Relaxed structures: Re(0001) on Sr-ended SrSnO3(010) (orthorhombic perovskite structure)

The metal film is strained to fit the substrate, and the learned potential PET-MAD placed it. DFT then relaxed the substrate's upper half and the film's two nearest planes, with the rest of the film rigid.

The substrate's slab alone (72 O, 24 Sn and 24 Sr atoms), relaxed in r2SCAN+rVV10:
120
Lattice="5.7032 5.7132 0 -11.4064 5.7132 0 0 0 34.9901" pbc="T T F"
O -4.503 4.08 5.502
O 1.2 4.08 5.502
O -9.755 6.936 5.5
O -4.052 6.936 5.5
O 1.652 6.936 5.5
O -4.503 9.793 5.502
Sn -2.902 2.876 5.772
Sn 2.801 2.876 5.772
Sn -11.355 5.733 5.772
Sn -5.652 5.733 5.772
Sn 0.051 5.733 5.772
Sn -2.902 8.59 5.772
O -1.3 1.556 5.961
O -7.255 4.413 5.962
O -1.552 4.413 5.962
O 4.151 4.413 5.962
O -7.003 7.27 5.961
O -1.299 7.27 5.961
Sr -5.745 2.99 7.7
Sr -0.042 2.99 7.7
Sr -8.513 5.846 7.699
Sr -2.81 5.846 7.699
Sr 2.893 5.846 7.699
Sr -5.745 8.704 7.7
O -3.213 2.801 7.757
O 2.49 2.801 7.757
O -11.046 5.659 7.757
O -5.343 5.659 7.757
O 0.36 5.659 7.757
O -3.213 8.514 7.757
O -1.24 1.611 9.466
O -7.317 4.468 9.465
O -1.613 4.468 9.465
O 4.09 4.468 9.465
O -6.943 7.324 9.466
O -1.24 7.324 9.466
Sn -2.848 2.853 9.778
Sn -5.708 5.709 9.778
Sn -0.005 5.71 9.778
Sn 5.698 5.71 9.778
Sn -8.551 8.566 9.778
Sn -2.848 8.566 9.778
O -4.469 4.093 10.038
O 1.234 4.093 10.038
O -9.791 6.95 10.038
O -4.087 6.95 10.038
O 1.616 6.95 10.038
O -4.469 9.806 10.038
Sr 0.031 2.703 11.784
O -2.467 2.931 11.784
Sr -8.586 5.56 11.784
Sr -2.883 5.56 11.784
Sr 2.82 5.56 11.784
O -6.088 5.788 11.784
O -0.384 5.788 11.784
O 5.319 5.788 11.784
Sr -5.672 8.416 11.784
Sr 0.031 8.416 11.784
O -8.171 8.644 11.784
O -2.467 8.644 11.784
O -4.462 4.097 13.538
O 1.241 4.097 13.538
O -9.796 6.954 13.539
O -4.093 6.954 13.538
O 1.61 6.954 13.538
O -4.462 9.811 13.538
Sn -2.844 2.846 13.805
Sn -5.711 5.703 13.805
Sn -0.008 5.703 13.805
Sn -8.547 8.56 13.805
Sn -2.844 8.56 13.805
Sn -5.711 11.416 13.805
O -1.247 1.605 14.053
O -7.307 4.461 14.053
O -1.604 4.461 14.053
O 4.099 4.461 14.053
O -6.95 7.318 14.053
O -1.247 7.318 14.053
Sr -5.697 2.877 15.804
O -3.18 2.89 15.825
Sr 0.009 2.878 15.801
O 2.525 2.89 15.825
O -11.079 5.745 15.825
Sr -8.562 5.735 15.803
O -5.375 5.748 15.825
Sr -2.858 5.734 15.803
O 0.329 5.747 15.826
Sr 2.843 5.733 15.804
Sr -5.696 8.591 15.803
O -3.18 8.604 15.825
O -1.672 1.241 17.62
O -6.885 4.1 17.619
O -1.183 4.101 17.623
O -7.375 6.955 17.624
O -1.671 6.955 17.618
O -6.883 9.81 17.625
Sn 0.007 0.071 17.867
Sn -2.858 2.928 17.865
Sn 2.843 2.928 17.868
Sn -5.696 5.785 17.866
Sn 0.007 5.785 17.868
Sn -2.859 8.642 17.867
O 1.152 1.761 18.034
O -4.005 4.616 18.034
O 1.699 4.618 18.033
O -4.55 7.474 18.035
O 1.153 7.474 18.037
O -4.005 10.33 18.036
Sr -5.796 3.093 19.711
Sr -0.096 3.084 19.713
Sr -8.461 5.946 19.711
Sr -2.758 5.942 19.71
Sr 2.943 5.944 19.712
Sr -5.798 8.802 19.709
O -2.58 2.815 19.886
O -5.97 5.668 19.881
O -0.269 5.671 19.878
O 5.435 5.674 19.882
O -8.29 8.529 19.883
O -2.583 8.529 19.881

The substrate's slab alone (72 O, 24 Sn and 24 Sr atoms), relaxed in r2SCAN+rVV10:
120
Lattice="5.7032 5.7132 0 -11.4064 5.7132 0 0 0 34.9901" pbc="T T F"
O -4.503 4.08 5.502
O 1.2 4.08 5.502
O -9.755 6.936 5.5
O -4.052 6.936 5.5
O 1.652 6.936 5.5
O -4.503 9.793 5.502
Sn -2.902 2.876 5.772
Sn 2.801 2.876 5.772
Sn -11.355 5.733 5.772
Sn -5.652 5.733 5.772
Sn 0.051 5.733 5.772
Sn -2.902 8.59 5.772
O -1.3 1.556 5.961
O -7.255 4.413 5.962
O -1.552 4.413 5.962
O 4.151 4.413 5.962
O -7.003 7.27 5.961
O -1.299 7.27 5.961
Sr -5.745 2.99 7.7
Sr -0.042 2.99 7.7
Sr -8.513 5.846 7.699
Sr -2.81 5.846 7.699
Sr 2.893 5.846 7.699
Sr -5.745 8.704 7.7
O -3.213 2.801 7.757
O 2.49 2.801 7.757
O -11.046 5.659 7.757
O -5.343 5.659 7.757
O 0.36 5.659 7.757
O -3.213 8.514 7.757
O -1.24 1.611 9.466
O -7.317 4.468 9.465
O -1.613 4.468 9.465
O 4.09 4.468 9.465
O -6.943 7.324 9.466
O -1.24 7.324 9.466
Sn -2.848 2.853 9.778
Sn -5.708 5.709 9.778
Sn -0.005 5.71 9.778
Sn 5.698 5.71 9.778
Sn -8.551 8.566 9.778
Sn -2.848 8.566 9.778
O -4.469 4.093 10.038
O 1.234 4.093 10.038
O -9.791 6.95 10.038
O -4.087 6.95 10.038
O 1.616 6.95 10.038
O -4.469 9.806 10.038
Sr 0.031 2.703 11.784
O -2.467 2.931 11.784
Sr -8.586 5.56 11.784
Sr -2.883 5.56 11.784
Sr 2.82 5.56 11.784
O -6.088 5.788 11.784
O -0.384 5.788 11.784
O 5.319 5.788 11.784
Sr -5.672 8.416 11.784
Sr 0.031 8.416 11.784
O -8.171 8.644 11.784
O -2.467 8.644 11.784
O -4.465 4.099 13.518
O 1.238 4.099 13.518
O -9.793 6.955 13.518
O -4.09 6.955 13.518
O 1.613 6.955 13.518
O -4.465 9.812 13.518
Sn -0.002 0.001 13.804
Sn -2.85 2.857 13.804
Sn 2.853 2.857 13.804
Sn -5.705 5.714 13.804
Sn -0.002 5.714 13.804
Sn -2.85 8.57 13.804
O -1.236 1.616 14.075
O -7.319 4.473 14.075
O -1.616 4.473 14.075
O 4.087 4.473 14.075
O -6.939 7.33 14.075
O -1.236 7.33 14.075
O -3.214 2.777 15.823
O 2.489 2.777 15.823
Sr -5.727 3.015 15.802
Sr -0.024 3.015 15.802
O -11.045 5.634 15.823
O -5.342 5.634 15.823
O 0.362 5.634 15.823
Sr -8.532 5.871 15.802
Sr -2.828 5.871 15.802
Sr 2.875 5.871 15.802
O -3.214 8.491 15.823
Sr -5.727 8.728 15.802
O -1.182 1.662 17.58
O -7.374 4.518 17.58
O -1.67 4.518 17.58
O 4.033 4.518 17.58
O -6.885 7.375 17.58
O -1.182 7.375 17.58
Sn -2.861 2.842 17.861
Sn -5.694 5.699 17.861
Sn 0.009 5.698 17.861
Sn -8.564 8.555 17.861
Sn -2.861 8.555 17.861
Sn -5.694 11.412 17.861
O -4.538 4.017 18.068
O 1.165 4.017 18.068
O -9.721 6.874 18.068
O -4.018 6.874 18.068
O 1.685 6.874 18.068
O -4.538 9.73 18.068
Sr -0.09 2.662 19.707
Sr -8.466 5.519 19.707
Sr -2.763 5.519 19.707
Sr 2.941 5.519 19.707
Sr -5.793 8.375 19.707
Sr -0.09 8.375 19.707
O -2.558 2.951 19.871
O -5.998 5.807 19.871
O -0.295 5.807 19.871
O 5.409 5.807 19.871
O -8.261 8.664 19.871
O -2.557 8.664 19.871

The strained film alone (60 Re atoms), relaxed in r2SCAN+rVV10:
60
Lattice="5.7032 5.7132 0 -11.4064 5.7132 0 0 0 34.9901" pbc="T T F"
Re -0.487 1.507 22.15
Re -3.148 2.269 22.15
Re -5.81 3.03 22.15
Re 1.414 3.411 22.15
Re -1.247 4.173 22.15
Re -3.909 4.935 22.15
Re 3.315 5.316 22.15
Re -6.57 5.697 22.15
Re 0.654 6.077 22.15
Re -9.232 6.458 22.15
Re -2.008 6.839 22.15
Re -4.669 7.601 22.15
Re -7.331 8.363 22.15
Re -2.768 9.505 22.15
Re -5.43 10.267 22.15
Re 1.04 1.878 24.247
Re -1.621 2.639 24.247
Re -4.283 3.401 24.247
Re 2.941 3.782 24.247
Re -6.944 4.163 24.247
Re 0.28 4.544 24.247
Re -9.606 4.925 24.247
Re -2.382 5.306 24.247
Re 4.842 5.686 24.247
Re -5.043 6.067 24.247
Re 2.181 6.448 24.247
Re -7.705 6.829 24.247
Re -0.481 7.21 24.247
Re -3.142 7.972 24.247
Re -5.804 8.733 24.247
Re -0.486 1.518 26.544
Re -3.148 2.28 26.544
Re -5.809 3.042 26.544
Re 1.415 3.423 26.544
Re -1.247 4.184 26.544
Re -3.908 4.946 26.544
Re 3.316 5.327 26.544
Re -6.57 5.708 26.544
Re 0.654 6.089 26.544
Re -9.231 6.47 26.544
Re -2.007 6.851 26.544
Re -4.669 7.612 26.544
Re -7.33 8.374 26.544
Re -2.768 9.517 26.544
Re -5.429 10.278 26.544
Re 1.034 1.899 28.769
Re -1.627 2.661 28.769
Re -4.289 3.423 28.769
Re 2.935 3.803 28.769
Re -6.95 4.184 28.769
Re 0.274 4.565 28.769
Re -9.612 4.946 28.769
Re -2.388 5.327 28.769
Re 4.836 5.708 28.769
Re -5.049 6.089 28.769
Re 2.175 6.47 28.769
Re -7.711 6.85 28.769
Re -0.486 7.231 28.769
Re -3.148 7.993 28.769
Re -5.809 8.755 28.769
